Relaxed structures from a DFT study of Ag on Si's site in SiC (P63mc)

They can include metastable forms and reference structures, such as a clean host or a free molecule. Learned potentials proposed many of the starting structures, and made any amorphous part.

A periodic cell (AgC48Si47, charge -3), relaxed in r2SCAN:
96
Lattice="0 0 10.0772 9.2335 5.3309 0 0 10.6619 0" pbc="T T T"
Ag 0.002 0.002 0.09
C 1.538 2.67 1.886
C 4.615 2.665 1.883
C 3.077 5.332 1.89
C 6.153 5.328 1.885
C 1.543 7.996 1.885
C 4.617 7.995 1.884
C 7.694 8 1.886
C 3.081 10.66 1.886
C 6.154 10.661 1.89
C 9.232 10.664 1.884
C 7.692 13.326 1.885
C 0 0 2.225
Si 3.068 1.772 2.509
Si 1.537 4.439 2.508
Si 4.618 4.444 2.508
Si 7.706 4.449 2.538
Si 0 7.117 2.509
Si 3.073 7.109 2.509
Si 6.162 7.102 2.508
Si 9.232 7.093 2.538
Si 1.526 9.78 2.538
Si 4.612 9.774 2.508
Si 7.693 9.769 2.508
Si 6.158 12.441 2.508
C 3.071 1.774 4.411
C 4.606 4.435 4.404
C 7.659 4.423 4.447
C 1.536 4.454 4.405
C 0 7.115 4.411
C 3.088 7.102 4.406
C 6.161 7.104 4.411
C 9.231 7.148 4.446
C 1.573 9.753 4.446
C 4.626 9.767 4.405
C 7.694 9.785 4.405
C 6.145 12.434 4.404
Si 0.001 0 5.019
Si 1.532 2.679 5.044
Si 4.609 2.66 5.038
Si -0.001 5.341 5.038
Si 3.078 5.33 5.035
Si 6.147 5.318 5.044
Si 1.554 7.996 5.045
Si 4.625 7.992 5.037
Si 7.7 8.01 5.045
Si 3.086 10.65 5.044
Si 6.155 10.663 5.035
Si 7.68 13.327 5.044
C 0.001 0 6.916
C 1.541 2.685 6.91
C 4.614 2.664 6.926
C 0 5.335 6.925
C 3.078 5.331 6.92
C 6.138 5.325 6.909
C 1.555 7.983 6.91
C 4.621 7.994 6.924
C 7.69 8.017 6.91
C 3.097 10.655 6.91
C 6.157 10.662 6.92
C 7.68 13.316 6.91
Si 1.558 0.899 7.564
Si 0 3.55 7.557
Si 3.076 3.555 7.571
Si 6.161 3.557 7.556
Si 1.541 6.221 7.571
Si 4.619 6.218 7.571
Si 7.679 6.23 7.565
Si 0.002 8.865 7.564
Si 3.076 8.887 7.556
Si 6.159 8.886 7.571
Si 4.617 11.548 7.571
Si 7.694 11.553 7.571
C 1.767 1.02 9.345
C 7.473 6.349 9.345
C 0.002 8.628 9.345
C 0 3.552 9.448
C 6.159 3.557 9.448
C 3.077 8.886 9.448
C 3.1 3.587 9.459
C 1.556 6.183 9.459
C 4.58 6.225 9.459
C 6.133 8.917 9.46
C 7.681 11.517 9.46
C 4.657 11.554 9.459
Si 1.556 2.65 10.055
Si 4.621 2.669 10.064
Si 0 5.324 10.064
Si 3.078 5.333 10.075
Si 6.164 5.354 10.054
Si 1.517 7.99 10.054
Si 4.61 8 10.064
Si 7.678 7.98 10.055
Si 3.074 10.684 10.054
Si 6.157 10.661 10.075
Si 7.718 13.324 10.054

A periodic cell (AgC48Si47, charge -1, atomic moments summing to 1.2 μB), relaxed in r2SCAN:
96
Lattice="0 0 10.0772 9.2335 5.3309 0 0 10.6619 0" pbc="T T T"
Si 3.079 5.342 0
Ag 0.012 10.667 0.019
Si 6.163 10.655 -0.001
C 1.545 2.676 1.887
C 4.616 2.666 1.881
C 0.002 5.332 1.883
C 3.078 5.338 1.888
C 6.151 5.33 1.886
C 1.54 8.001 1.888
C 4.619 7.999 1.883
C 7.699 7.996 1.887
C 3.088 10.662 1.887
C 6.16 10.659 1.888
C 7.691 13.323 1.886
C 0.006 0.005 2.153
Si 0.009 1.797 2.542
Si 3.076 1.777 2.512
Si 1.542 4.447 2.514
Si 4.612 4.442 2.514
Si 7.679 4.433 2.536
Si 3.079 7.111 2.514
Si 6.157 7.107 2.513
Si 1.56 9.772 2.543
Si 4.62 9.775 2.515
Si 7.696 9.774 2.514
Si 6.151 12.436 2.514
Si 9.232 12.441 2.514
C 0 1.795 4.441
C 3.074 1.775 4.409
C 1.538 4.45 4.407
C 4.608 4.438 4.406
C 7.678 4.434 4.439
C 3.081 7.107 4.408
C 6.156 7.106 4.41
C 1.554 9.766 4.441
C 4.623 9.769 4.408
C 7.695 9.777 4.407
C 6.148 12.435 4.406
C 9.232 12.442 4.412
Si 1.54 2.675 5.04
Si 4.611 2.662 5.037
Si 0 5.334 5.037
Si 3.076 5.332 5.034
Si 6.144 5.326 5.038
Si 1.546 7.993 5.042
Si 4.619 7.995 5.037
Si 7.694 8.004 5.041
Si 3.088 10.658 5.041
Si 6.156 10.661 5.034
Si 7.684 13.321 5.039
Si 0.001 0.001 5.05
C 0.005 0.002 6.949
C 1.541 2.68 6.913
C 4.612 2.662 6.924
C 3.075 5.33 6.918
C 6.138 5.323 6.911
C 1.546 7.987 6.917
C 4.615 7.995 6.924
C 7.689 8.007 6.916
C 3.091 10.657 6.914
C 6.154 10.66 6.918
C 9.232 10.662 6.924
C 7.68 13.315 6.911
Si 7.669 6.224 7.543
Si 9.225 14.19 7.546
Si 1.569 0.907 7.568
Si 0.002 3.55 7.555
Si 3.077 3.558 7.564
Si 1.539 6.217 7.559
Si 4.609 6.219 7.56
Si 3.075 8.889 7.557
Si 6.153 8.887 7.558
Si 4.62 11.547 7.565
Si 7.691 11.544 7.561
Si 6.152 14.213 7.552
C 1.763 1.02 9.386
C 0.008 3.549 9.45
C 7.475 6.32 9.368
C 9.209 13.974 9.37
C 6.152 14.213 9.446
C 3.101 3.596 9.454
C 1.545 6.201 9.451
C 4.586 6.23 9.452
C 3.077 8.893 9.451
C 6.141 8.898 9.451
C 4.661 11.548 9.454
C 7.686 11.516 9.453
Si 1.573 2.679 10.066
Si 4.616 2.665 10.066
Si 0 5.324 10.068
Si 6.125 5.33 10.068
Si 1.542 7.986 10.07
Si 4.61 8 10.069
Si 7.689 8.006 10.069
Si 3.104 10.684 10.066
Si 7.679 13.298 10.067

A periodic cell (AgC48Si47, charge +1), relaxed in r2SCAN:
96
Lattice="0 0 10.0772 9.2335 5.3309 0 0 10.6619 0" pbc="T T T"
Si 1.567 2.713 0.019
Si 3.074 5.344 0
Si 1.554 7.994 0.002
Si 7.7 8.01 0.002
Si 6.165 10.649 0
Si 3.136 10.66 0.019
C 1.557 2.687 1.898
C 4.62 2.668 1.876
C 0.007 5.335 1.878
C 3.082 5.342 1.881
C 6.156 5.332 1.871
C 1.545 8.007 1.883
C 4.625 7.999 1.878
C 7.707 7.996 1.884
C 3.106 10.666 1.897
C 6.167 10.66 1.881
C 7.696 13.327 1.871
C 0.05 0.029 2.096
Si 0.022 1.83 2.545
Si 3.089 1.784 2.522
Si 4.614 4.442 2.51
Si 7.678 4.432 2.507
Si 1.547 4.46 2.522
Si 0.002 7.111 2.507
Si 3.087 7.111 2.514
Si 6.159 7.109 2.508
Si 1.596 9.766 2.544
Si 4.636 9.772 2.522
Si 7.701 9.78 2.514
Si 6.153 12.437 2.51
C 0.004 1.79 4.438
C 3.079 1.777 4.412
C 1.541 4.447 4.411
C 4.612 4.44 4.397
C 7.7 4.446 4.413
C 0.001 7.105 4.399
C 3.081 7.108 4.403
C 6.155 7.111 4.4
C 1.552 9.77 4.438
C 4.622 9.773 4.41
C 7.696 9.776 4.403
C 6.15 12.436 4.397
Si 0.01 0.005 5.041
Si 1.549 2.674 5.038
Si 4.617 2.666 5.029
Si 0.001 5.33 5.031
Si 3.078 5.333 5.027
Si 6.144 5.332 5.012
Si 1.542 7.987 5.028
Si 4.616 7.997 5.03
Si 7.689 8.004 5.029
Si 3.09 10.665 5.037
Si 6.158 10.661 5.027
Si 7.69 13.316 5.012
C 1.539 2.671 6.925
C 4.607 2.659 6.916
C 3.07 5.33 6.911
C 6.129 5.317 6.89
C 1.538 7.988 6.911
C 4.608 7.996 6.917
C 7.687 8 6.912
C 3.083 10.658 6.924
C 6.151 10.656 6.911
C 9.228 10.655 6.917
C 7.67 13.312 6.89
C 9.229 5.329 6.953
Si 6.144 3.546 7.531
Si 1.532 6.215 7.542
Si 4.601 6.219 7.54
Si 7.646 6.215 7.509
Si 3.072 8.883 7.55
Si 6.147 8.882 7.543
Si 9.23 8.88 7.549
Si 7.687 11.537 7.54
Si 9.206 14.176 7.509
Si 3.079 3.56 7.55
Si 4.622 11.547 7.55
Si 1.558 11.56 7.551
C 0.008 3.544 9.447
C 3.091 3.584 9.443
C 1.528 6.217 9.438
C 4.58 6.228 9.435
C 7.476 6.284 9.361
C 3.075 8.894 9.447
C 6.147 8.877 9.438
C 4.649 11.546 9.443
C 7.683 11.512 9.436
C 1.749 11.671 9.439
C 9.182 13.994 9.359
C 6.142 14.206 9.429
Ag 0.012 0.007 10.057
Si 4.615 2.663 10.069
Si 6.096 5.31 10.065
Si 4.611 7.993 10.069
Si 9.228 10.658 10.069
Si 7.65 13.283 10.064

A periodic cell (AgC48Si47, charge +1, atomic moments summing to 1.2 μB), relaxed in r2SCAN:
96
Lattice="0 0 10.0772 9.2335 5.3309 0 0 10.6619 0" pbc="T T T"
Si 1.559 2.706 0.011
Si 0.001 5.332 -0.001
Si 3.084 5.337 0.007
Si 6.119 5.312 0.014
Si 1.574 7.982 0.01
Si 4.619 7.995 0
Si 7.706 8.034 0.018
Ag 0.003 10.657 0.038
Si 3.12 10.652 0.01
Si 6.163 10.657 0.007
Si 4.619 13.326 0.001
Si 7.666 13.295 0.008
C 1.54 2.672 1.892
C 4.616 2.666 1.884
C 0 5.336 1.883
C 3.078 5.335 1.885
C 6.152 5.329 1.893
C 1.54 8.001 1.889
C 4.619 7.995 1.883
C 7.697 8 1.895
C 3.081 10.662 1.891
C 6.156 10.66 1.885
C 7.689 13.328 1.888
C 9.225 5.34 2.157
Si 3.079 1.779 2.52
Si 4.608 4.44 2.522
Si 1.538 4.452 2.519
Si 3.082 7.107 2.52
Si 6.153 7.108 2.522
Si 4.621 9.77 2.519
Si 7.694 9.782 2.522
Si 6.148 12.434 2.52
Si 9.229 12.44 2.519
Si 0.003 1.816 2.56
Si 7.663 4.426 2.558
Si 1.567 9.762 2.552
C 0.001 1.794 4.447
C 3.075 1.777 4.41
C 4.609 4.44 4.409
C 7.678 4.434 4.447
C 1.537 4.451 4.407
C 3.08 7.107 4.408
C 6.157 7.105 4.413
C 1.548 9.77 4.442
C 4.62 9.769 4.407
C 7.694 9.778 4.411
C 6.147 12.434 4.407
C 9.229 12.442 4.409
Si 1.545 2.679 5.035
Si 4.614 2.665 5.035
Si -0.001 5.334 5.033
Si 3.075 5.333 5.032
Si 6.141 5.328 5.037
Si 9.23 5.333 5.039
Si 1.542 7.989 5.031
Si 4.618 7.995 5.033
Si 7.69 8.005 5.037
Si 3.09 10.662 5.032
Si 6.154 10.66 5.032
Si 7.682 13.316 5.035
C 1.545 2.682 6.914
C 4.614 2.663 6.923
C 3.076 5.335 6.918
C 6.138 5.325 6.918
C 1.548 7.99 6.911
C 4.615 7.997 6.92
C 7.694 8.006 6.918
C 0.005 10.662 6.947
C 3.093 10.657 6.911
C 6.156 10.657 6.918
C 9.232 10.661 6.921
C 7.679 13.312 6.913
Si 1.568 0.905 7.519
Si 0.005 3.556 7.548
Si 3.083 3.562 7.55
Si 1.537 6.218 7.545
Si 4.608 6.223 7.55
Si 7.669 6.225 7.516
Si 3.079 8.886 7.546
Si 6.153 8.884 7.546
Si 4.624 11.549 7.548
Si 6.152 14.211 7.546
Si 9.225 14.185 7.513
Si 7.692 11.54 7.551
C 1.739 1.006 9.368
C 0.009 3.555 9.447
C 3.093 3.574 9.445
C 1.541 6.212 9.44
C 4.6 6.228 9.446
C 7.514 6.311 9.382
C 3.084 8.887 9.444
C 6.149 8.885 9.442
C 4.636 11.549 9.444
C 7.689 11.523 9.447
C 9.22 14.004 9.364
C 6.155 14.212 9.444

A periodic cell (AgC48Si47, charge +3), relaxed in r2SCAN:
96
Lattice="0 0 10.0772 9.2335 5.3309 0 0 10.6619 0" pbc="T T T"
Si 1.536 2.72 0.021
Si 3.083 5.333 0.005
Si 6.109 5.311 0.014
Ag 9.205 5.316 0.004
Si 1.599 7.966 0.017
Si 7.698 8.061 0.017
Si 3.127 10.626 0.022
Si 6.161 10.664 0.005
Si 4.619 13.328 0.002
Si 7.656 13.296 0.014
C 1.544 2.673 1.889
C 4.617 2.665 1.878
C 0.003 5.334 1.877
C 3.081 5.33 1.878
C 6.15 5.334 1.886
C 1.546 7.99 1.888
C 4.621 7.997 1.878
C 7.693 8.005 1.889
C 3.087 10.661 1.889
C 6.157 10.665 1.878
C 7.695 13.321 1.886
C 0.004 0.003 2.112
Si 0.002 1.838 2.539
Si 3.086 1.781 2.519
Si 4.607 4.437 2.519
Si 7.641 4.412 2.537
Si 1.543 4.457 2.52
Si 0.003 7.101 2.519
Si 3.092 7.099 2.519
Si 6.151 7.114 2.519
Si 1.592 9.745 2.538
Si 4.631 9.769 2.52
Si 7.694 9.79 2.52
Si 6.146 12.434 2.519
C 0 1.781 4.433
C 3.079 1.777 4.405
C 1.539 4.446 4.405
C 4.614 4.441 4.404
C 7.692 4.441 4.43
C 0.001 7.105 4.405
C 3.083 7.104 4.404
C 6.154 7.11 4.406
C 1.541 9.771 4.432
C 4.621 9.772 4.405
C 7.694 9.78 4.404
C 6.152 12.438 4.404
Si 0 0 5.033
Si 1.55 2.675 5.021
Si 4.619 2.667 5.028
Si 0.001 5.329 5.028
Si 3.078 5.331 5.026
Si 6.14 5.338 5.021
Si 1.544 7.982 5.02
Si 4.616 7.998 5.028
Si 7.684 8.008 5.021
Si 3.092 10.666 5.021
Si 6.156 10.662 5.026
Si 7.693 13.311 5.021
C 1.539 2.676 6.912
C 4.615 2.664 6.914
C 0 5.332 6.914
C 3.078 5.329 6.912
C 6.142 5.326 6.91
C 9.228 5.329 6.948
C 1.553 7.986 6.908
C 4.618 7.996 6.914
C 7.693 8.013 6.907
C 3.087 10.655 6.911
C 6.154 10.664 6.912
C 7.684 13.318 6.911
Si 1.56 0.9 7.497
Si 0 3.563 7.535
Si 3.084 3.557 7.536
Si 6.15 3.55 7.536
Si 1.54 6.209 7.535
Si 4.605 6.223 7.538
Si 7.662 6.242 7.501
Si 0.004 8.847 7.5
Si 3.085 8.88 7.536
Si 6.147 8.892 7.535
Si 7.693 11.538 7.538
Si 4.622 11.553 7.536
C 0.002 3.561 9.435
C 3.084 3.551 9.432
C 1.541 6.204 9.43
C 4.597 6.227 9.434
C 7.506 6.343 9.381
C 0.016 8.663 9.378
C 3.087 8.88 9.435
C 6.143 8.895 9.431
C 7.692 11.528 9.433
C 1.697 11.638 9.39
C 4.616 11.555 9.432
C 6.158 14.216 9.436
Si 0.002 5.336 10.075
Si 4.624 7.993 10.075

A periodic cell (AgC48Si47, charge -2, atomic moments summing to 0.6 μB), relaxed in r2SCAN:
96
Lattice="0 0 10.0772 9.2335 5.3309 0 0 10.6619 0" pbc="T T T"
Si 3.078 5.341 0
Si 6.163 10.658 0
Ag 9.23 5.34 0.085
C 1.542 2.668 1.887
C 0.002 5.331 1.883
C 3.078 5.334 1.888
C 6.157 5.327 1.886
C 1.542 8.001 1.89
C 4.618 7.997 1.883
C 7.703 7.991 1.884
C 3.083 10.661 1.889
C 6.16 10.658 1.888
C 4.618 13.326 1.883
C 7.692 13.326 1.889
C 0.01 10.653 2.209
Si 0.009 1.763 2.549
Si 1.54 4.439 2.51
Si 4.617 4.443 2.51
Si 0 7.113 2.512
Si 3.075 7.109 2.512
Si 6.161 7.103 2.509
Si 4.616 9.775 2.51
Si 7.697 9.767 2.51
Si 3.073 12.435 2.512
Si 6.157 12.437 2.512
Si 7.707 15.107 2.544
Si 1.537 9.78 2.554
C 0 1.811 4.448
C 3.071 1.773 4.412
C 4.606 4.436 4.404
C 7.661 4.423 4.448
C 1.538 4.452 4.405
C 3.084 7.104 4.407
C 6.159 7.104 4.41
C 4.625 9.768 4.405
C 7.695 9.78 4.404
C 6.145 12.432 4.406
C 9.232 12.444 4.411
C 1.573 9.753 4.452
Si 1.535 2.678 5.043
Si 4.609 2.661 5.036
Si 0 5.337 5.035
Si 3.077 5.331 5.033
Si 6.145 5.319 5.04
Si 1.55 7.995 5.046
Si 4.622 7.994 5.035
Si 7.698 8.007 5.041
Si 0.002 10.659 5.018
Si 3.088 10.652 5.046
Si 6.156 10.66 5.033
Si 7.68 13.324 5.041
C 0.002 0.005 6.919
C 1.541 2.685 6.91
C 4.611 2.663 6.925
C 3.075 5.332 6.919
C 6.133 5.324 6.907
C 1.547 7.985 6.917
C 4.617 7.995 6.923
C 7.688 8.013 6.91
C 3.095 10.657 6.913
C 6.155 10.661 6.919
C 9.232 10.664 6.924
C 7.678 13.314 6.911
Si 7.674 6.225 7.537
Si 9.225 14.203 7.541
Si 1.562 0.905 7.565
Si 0.001 3.55 7.553
Si 3.075 3.557 7.567
Si 6.154 3.554 7.552
Si 1.539 6.22 7.563
Si 4.613 6.22 7.564
Si 3.074 8.89 7.556
Si 6.155 8.886 7.562
Si 4.617 11.548 7.568
Si 7.692 11.548 7.564
C 7.489 6.319 9.339
C 1.756 1.02 9.355
C 0.006 3.551 9.448
C 6.153 3.553 9.446
C 3.076 8.894 9.45
C 9.212 13.99 9.357
C 3.097 3.595 9.457
C 1.544 6.205 9.454
C 4.586 6.229 9.455
C 6.143 8.902 9.453
C 4.659 11.55 9.457
C 7.687 11.523 9.455
Si 1.566 2.661 10.059
Si 4.617 2.668 10.067
Si -0.001 5.324 10.068
Si 6.146 5.338 10.063
Si 1.533 7.998 10.07
Si 4.611 8.001 10.068
Si 7.691 7.99 10.061
Si 3.084 10.691 10.061
Si 7.691 13.314 10.068

A periodic cell (AgC48Si47, atomic moments summing to 1.8 μB), relaxed in r2SCAN:
96
Lattice="0 0 10.0772 9.2335 5.3309 0 0 10.6619 0" pbc="T T T"
Si 1.553 2.697 0.002
Si 3.079 5.333 0.001
Si 6.122 5.329 0.001
Ag 9.229 5.329 0.036
Si 1.563 7.969 0.003
Si 7.683 8.03 0.002
Si 3.113 10.657 0.003
Si 6.157 10.662 0.001
Si 7.677 13.299 0.001
C 1.538 2.67 1.889
C 4.615 2.665 1.883
C 0 5.333 1.883
C 3.078 5.332 1.886
C 6.153 5.329 1.889
C 1.542 7.997 1.89
C 4.619 7.995 1.883
C 7.697 8 1.889
C 3.08 10.66 1.89
C 6.155 10.661 1.886
C 7.691 13.326 1.889
C -0.001 0 2.156
Si 3.076 1.777 2.517
Si 1.539 4.448 2.517
Si 4.611 4.44 2.517
Si 3.081 7.106 2.517
Si 6.156 7.107 2.517
Si 4.62 9.771 2.517
Si 7.693 9.778 2.517
Si 6.149 12.435 2.517
Si 9.232 12.439 2.517
Si -0.001 1.803 2.552
Si 7.67 4.428 2.552
Si 1.56 9.761 2.552
C 0 1.793 4.444
C 3.075 1.776 4.411
C 1.538 4.45 4.407
C 4.611 4.44 4.407
C 7.679 4.433 4.445
C 3.083 7.106 4.407
C 6.158 7.107 4.411
C 1.552 9.765 4.445
C 4.621 9.77 4.408
C 7.694 9.779 4.408
C 6.149 12.435 4.407
C 9.232 12.441 4.411
Si 1.542 2.678 5.037
Si 4.615 2.665 5.035
Si 0 5.334 5.035
Si 3.078 5.332 5.032
Si 6.144 5.329 5.038
Si 9.232 5.331 5.044
Si 1.546 7.988 5.037
Si 4.62 7.995 5.035
Si 7.692 8.007 5.038
Si 3.089 10.66 5.037
Si 6.156 10.661 5.032
Si 7.686 13.318 5.038
C 0 0 6.949
C 1.544 2.681 6.914
C 4.617 2.666 6.922
C 0 5.332 6.923
C 3.078 5.332 6.917
C 6.141 5.328 6.915
C 1.55 7.986 6.914
C 4.617 7.997 6.922
C 7.691 8.012 6.914
C 3.093 10.658 6.914
C 6.155 10.662 6.917
C 7.684 13.315 6.915
Si 1.564 0.903 7.528
Si 7.671 6.235 7.529
Si 0.001 8.856 7.529
Si 0.002 3.555 7.551
Si 3.084 3.56 7.554
Si 6.157 3.554 7.551
Si 1.542 6.214 7.554
Si 4.611 6.221 7.554
Si 3.079 8.885 7.551
Si 6.153 8.89 7.554
Si 7.693 11.543 7.555
Si 4.624 11.552 7.554
C 1.742 1.005 9.371
C 0.002 3.554 9.448
C 3.096 3.572 9.449
C 6.16 3.556 9.448
C 1.547 6.196 9.448
C 4.59 6.228 9.449
C 7.489 6.342 9.369
C 0.004 8.647 9.37
C 3.078 8.886 9.447
C 6.138 8.905 9.448
C 7.688 11.523 9.45
C 4.64 11.557 9.448
Si 4.62 2.667 10.073
Si 0 5.329 10.072
Si 4.614 7.998 10.072

A periodic cell (AgC48Si47, charge +2, atomic moments summing to 0.6 μB), relaxed in r2SCAN:
96
Lattice="0 0 10.0772 9.2335 5.3309 0 0 10.6619 0" pbc="T T T"
Si 1.558 2.72 0.005
Si 3.085 5.337 0.003
Si 6.109 5.312 0.013
Si 1.589 7.974 0.014
Si 7.701 8.049 0.013
Si 3.134 10.648 0.006
Si 6.165 10.662 0.002
Si 7.657 13.291 0.013
C 1.542 2.672 1.882
C 4.614 2.663 1.878
C 0.001 5.335 1.878
C 3.078 5.333 1.879
C 6.145 5.327 1.889
C 1.543 7.992 1.888
C 4.621 7.994 1.878
C 7.693 8.002 1.887
C 3.085 10.66 1.883
C 6.157 10.659 1.879
C 7.686 13.319 1.889
C 9.221 5.323 2.101
Si 0.002 1.827 2.531
Si 3.08 1.778 2.513
Si 4.603 4.435 2.519
Si 1.538 4.453 2.515
Si 3.088 7.102 2.519
Si 6.152 7.106 2.517
Si 1.582 9.75 2.531
Si 4.626 9.767 2.515
Si 7.694 9.785 2.519
Si 6.143 12.429 2.519
Si 9.23 12.435 2.517
Si 7.646 15.075 2.541
C 0.001 1.778 4.429
C 3.078 1.777 4.401
C 1.536 4.449 4.402
C 4.609 4.438 4.405
C 7.686 4.437 4.437
C 3.08 7.107 4.405
C 6.153 7.105 4.405
C 1.54 9.774 4.43
C 4.62 9.768 4.402
C 7.694 9.776 4.405
C 6.148 12.433 4.405
C 9.23 12.439 4.406
Si 1.551 2.677 5.019
Si 4.615 2.664 5.03
Si 3.075 5.332 5.027
Si 6.137 5.331 5.028
Si 9.23 5.329 5.039
Si 1.539 7.985 5.022
Si 4.617 7.995 5.029
Si 7.684 8.003 5.022
Si 3.093 10.666 5.02
Si 6.155 10.659 5.027
Si 9.232 10.662 5.029
Si 7.685 13.311 5.028
C 1.541 2.681 6.904
C 4.615 2.664 6.917
C 3.076 5.334 6.911
C 6.141 5.325 6.914
C 1.547 7.993 6.911
C 4.615 7.996 6.915
C 7.695 8.006 6.91
C 3.091 10.656 6.905
C 6.157 10.659 6.911
C 9.232 10.661 6.915
C 7.682 13.317 6.915
C 0.004 0.003 6.955
Si 1.572 0.909 7.508
Si 6.15 3.55 7.542
Si 0.003 3.559 7.539
Si 3.083 3.563 7.539
Si 1.537 6.215 7.537
Si 4.606 6.223 7.541
Si 7.664 6.232 7.511
Si 3.083 8.885 7.54
Si 6.15 8.887 7.537
Si 7.692 11.538 7.542
Si 4.626 11.55 7.538
Si 9.229 14.184 7.513
C 1.752 1.012 9.371
C 0.006 3.558 9.438
C 3.093 3.574 9.434
C 1.54 6.21 9.432
C 4.597 6.23 9.437
C 7.498 6.324 9.391
C 3.084 8.887 9.438
C 6.146 8.89 9.432
C 7.693 11.526 9.438
C 4.638 11.551 9.434
C 9.225 13.994 9.393
C 6.156 14.214 9.441
Ag 0.007 0.004 10.063
Si 4.619 2.666 10.073
Si 0.001 5.334 10.073
Si 4.621 7.994 10.073

A periodic cell (AgC48Si47, charge -3), relaxed in r2SCAN:
96
Lattice="0 0 10.0772 9.2335 5.3309 0 0 10.6619 0" pbc="T T T"
Si 1.56 2.677 0.024
Si 4.622 2.677 0.009
Si -0.001 5.314 0.009
Si 3.091 5.33 0.009
Si 6.17 5.339 0.009
Si 1.532 7.985 0.009
Si 4.612 8.008 0.009
Si 7.675 8.008 0.023
Si 0 10.639 0.023
Si 3.063 10.67 0.009
Si 6.142 10.66 0.009
Si 7.702 13.317 0.009
C 1.767 2.796 1.798
C 7.468 8.125 1.796
C -0.001 10.401 1.797
C 6.162 5.334 1.889
C 3.103 5.362 1.892
C 1.551 7.954 1.893
C 4.576 8.006 1.892
C 3.07 10.665 1.89
C 6.124 10.692 1.893
C 9.231 10.653 1.89
C 4.658 13.333 1.892
C 7.682 13.288 1.892
Ag 0 1.778 2.517
Si 3.074 1.805 2.501
Si 1.56 4.425 2.501
Si 4.624 4.447 2.506
Si 3.076 7.107 2.51
Si 6.159 7.135 2.5
Si 1.511 9.76 2.5
Si 4.602 9.779 2.508
Si 7.669 9.755 2.5
Si 6.154 12.437 2.51
Si 9.231 12.424 2.507
Si 7.72 15.094 2.5
C 3.079 1.782 4.412
C 1.543 4.44 4.412
C 4.62 4.444 4.41
C -0.001 7.101 4.411
C 3.077 7.108 4.41
C 6.154 7.114 4.411
C 1.533 9.768 4.411
C 4.61 9.776 4.411
C 7.687 9.77 4.411
C 6.155 12.438 4.41
C 7.699 15.099 4.411
C -0.001 1.776 4.689
Si 4.614 2.664 5.027
Si 3.076 5.329 5.027
Si 6.169 5.338 5.023
Si 1.538 7.998 5.026
Si 4.619 7.995 5.026
Si 9.232 10.646 5.024
Si 3.064 10.669 5.024
Si 6.157 10.66 5.026
Si 7.695 13.329 5.027
Si 0 0.023 5.06
Si 1.519 2.653 5.06
Si 7.715 7.984 5.06
C -0.001 5.326 6.921
C 3.086 5.337 6.916
C 6.159 5.332 6.92
C 1.54 7.985 6.916
C 4.606 8 6.916
C 3.074 10.664 6.921
C 6.146 10.668 6.916
C 4.627 13.331 6.916
C 7.694 13.316 6.917
C 1.567 2.682 6.963
C 7.666 8.013 6.963
C 0 10.628 6.962
Si 1.534 0.892 7.573
Si 0.001 3.547 7.572
Si 3.098 3.565 7.564
Si 1.542 6.211 7.555
Si 4.622 6.225 7.555
Si 7.701 6.222 7.572
Si 0.001 8.864 7.564
Si 3.07 8.886 7.555
Si 6.138 8.896 7.563
Si 7.692 11.542 7.555
Si 4.612 11.556 7.555
Si 6.165 14.217 7.555
C 3.113 3.574 9.425
C 1.544 6.208 9.449
C 4.626 6.23 9.45
C 0.002 8.846 9.425
C 3.067 8.887 9.449
C 6.123 8.905 9.424
C 7.691 11.539 9.449
C 4.61 11.56 9.45
C 6.17 14.218 9.45
C 1.538 0.89 9.456
C 0.001 3.552 9.456
C 7.698 6.221 9.455

A periodic cell (AgC48Si47, charge -1, atomic moments summing to 1.2 μB), relaxed in r2SCAN:
96
Lattice="0 0 10.0772 9.2335 5.3309 0 0 10.6619 0" pbc="T T T"
Si 1.549 2.67 0.005
Si 3.085 5.335 0.007
Si 6.158 5.332 -0.001
Si 3.068 10.664 0.004
Si 9.231 10.651 0.005
Si 4.626 13.33 0.007
C 1.749 2.787 1.84
C 7.477 8.089 1.785
C 9.204 15.759 1.783
C 0 5.318 1.892
C 6.15 5.327 1.885
C 3.095 5.357 1.891
C 1.536 7.972 1.885
C 4.577 8.005 1.885
C 3.067 10.668 1.891
C 6.132 10.671 1.886
C 4.648 13.327 1.891
C 7.682 13.287 1.885
Si 4.618 4.443 2.516
Si 1.562 4.46 2.531
Si 3.072 7.112 2.517
Si 6.125 7.11 2.505
Ag 9.225 7.102 2.521
Si 1.526 9.76 2.509
Si 4.601 9.774 2.513
Si 7.677 9.77 2.511
Si 3.105 12.449 2.531
Si 6.157 12.43 2.517
Si 9.227 12.426 2.513
Si 7.684 15.075 2.503
C 3.089 1.784 4.426
C 1.55 4.449 4.426
C 4.621 4.445 4.413
C 0.001 7.105 4.41
C 3.081 7.111 4.411
C 6.161 7.114 4.407
C 1.538 9.774 4.408
C 4.614 9.777 4.411
C 7.693 9.774 4.41
C 6.16 12.441 4.411
C 7.702 15.107 4.406
C 0.033 1.798 4.663
Si 4.625 2.669 5.04
Si 0.003 5.326 5.036
Si 3.084 5.336 5.039
Si 6.165 5.336 5.028
Si 1.541 7.997 5.029
Si 4.62 7.999 5.03
Si 3.075 10.667 5.035
Si 6.156 10.665 5.03
Si 7.698 13.33 5.029
Si 0.01 0.006 5.057
Si 1.558 2.677 5.082
Si 7.704 8.003 5.059
C 4.627 2.671 6.927
C 0 5.327 6.926
C 3.086 5.335 6.926
C 6.158 5.333 6.918
C 1.542 7.988 6.915
C 4.611 7.999 6.916
C 3.077 10.663 6.926
C 6.151 10.668 6.916
C 7.695 13.322 6.915
C 1.567 2.682 6.971
C 7.679 8.008 6.952
C 0.002 10.644 6.95
Si 1.541 0.892 7.57
Si 0.005 3.552 7.57
Si 3.098 3.564 7.573
Si 1.542 6.214 7.556
Si 4.622 6.225 7.555
Si 7.695 6.219 7.557
Si 0.003 8.866 7.55
Si 3.073 8.885 7.553
Si 6.139 8.896 7.552
Si 7.693 11.547 7.553
Si 4.615 11.556 7.556
Si 6.165 14.218 7.554
C 4.621 6.226 9.449
C 7.689 6.215 9.441
C -0.001 8.85 9.42
C 3.066 8.885 9.448
C 6.125 8.9 9.422
C 7.69 11.539 9.448
C 6.165 14.215 9.449
C 1.533 0.887 9.461
C 3.103 3.567 9.452
C 1.54 6.208 9.451
C 9.23 8.879 9.462
C 4.61 11.556 9.451
Si 1.531 7.986 10.074
Si 4.606 8.003 10.076
Si 7.664 7.998 10.054
Si 6.144 10.66 10.075
Si 7.697 13.314 10.076
Si 9.22 15.963 10.054
